Relaxed structures: In0.5Ga0.5As0.9375Sb0.0625/Al0.5625Ga0.4375As0.4375Sb0.5625 on InP(001)

Each layer is strained to the substrate's lattice, and an alloy is one quasirandom cell.

A superlattice of the two layers (Al14As33Ga20In14Sb15), relaxed in r2SCAN:
96
Lattice="8.3226 0 0 0 8.3226 0 0 0 35.6117" pbc="T T T"
In 0.047 4.181 0.668
In 0.029 8.304 0.719
Ga 4.116 4.203 0.795
In 4.15 8.284 0.906
As 6.17 4.178 2.129
As 2.153 4.256 2.262
As 6.305 8.316 2.327
As 2.033 8.216 2.407
In 2.081 2.116 3.79
In 6.236 2.146 3.775
Ga 2.092 6.193 3.789
In 6.232 6.184 3.805
As 0.11 6.125 5.232
As 8.317 2.19 5.342
As 4.052 6.233 5.285
As 4.161 2.078 5.354
Ga 0.041 4.194 6.726
Ga 4.127 4.164 6.663
In 0.033 8.285 6.73
Ga 4.121 8.311 6.675
As 6.217 4.24 7.988
As 2.113 4.145 8.101
As 6.106 8.235 8.098
As 2.212 0.019 8.21
Ga 6.102 6.197 9.445
In 6.21 2.115 9.549
Ga 2.204 6.203 9.469
Ga 2.134 2.125 9.558
Sb 8.308 6.24 10.832
As 0.116 2.09 10.949
As 4.16 6.122 10.948
As 4.062 2.197 11.069
In 4.129 8.285 12.441
Ga 4.129 4.197 12.501
In 0.056 0.048 12.554
In 0.025 4.122 12.573
As 6.218 0.024 13.985
As 6.117 4.147 13.954
As 2.199 4.269 14.04
As 2.13 8.225 14.114
In 2.145 2.101 15.52
Ga 2.12 6.233 15.533
In 6.212 6.252 15.515
In 6.175 2.078 15.56
As 0.104 6.242 16.947
As 0.017 2.079 17.029
As 4.064 6.26 17.055
As 4.14 2.065 17.189
Al 0.033 4.179 18.307
Al 4.135 4.191 18.425
Ga 0.078 8.304 18.354
Ga 4.057 8.291 18.507
Sb 6.293 4.198 19.923
As 2.009 8.31 19.891
Sb 6.287 8.288 19.915
Sb 2.036 4.172 19.974
Al 1.96 1.945 21.376
Ga 6.356 2.078 21.447
Al 1.971 6.377 21.412
Al 6.368 6.244 21.553
As 0.028 2.043 22.898
Sb 4.143 2.048 22.861
Sb 4.128 6.286 22.947
As 0.053 6.281 22.952
Al 0.1 4.146 24.24
Al 0.006 0.018 24.343
Al 4.028 4.13 24.436
Ga 4.174 0.047 24.509
As 2.039 0.03 25.772
As 6.296 0.027 25.785
As 2.004 4.126 25.799
Sb 6.281 4.144 25.805
Al 2.053 6.256 27.087
Ga 1.987 2.054 27.207
Ga 6.262 6.369 27.221
Ga 6.352 1.963 27.295
As 0.039 2.015 28.713
Sb 4.139 2.04 28.72
Sb 0.033 6.285 28.739
Sb 4.124 6.289 28.715
Al 0.002 4.031 30.097
Al 4.172 4.161 30.247
Ga 0.095 0.094 30.265
Ga 4.039 0.009 30.357
Sb 2.03 4.143 31.74
As 2.035 0.029 31.795
Sb 6.258 0.032 31.778
Sb 6.305 4.124 31.762
Al 1.978 6.335 33.213
Al 1.993 2 33.268
Al 6.366 6.234 33.315
Ga 6.304 2.082 33.391
As 0.033 2.057 34.735
Sb 4.145 6.197 34.732
As 0.04 6.267 34.694
Sb 4.115 2.13 34.838
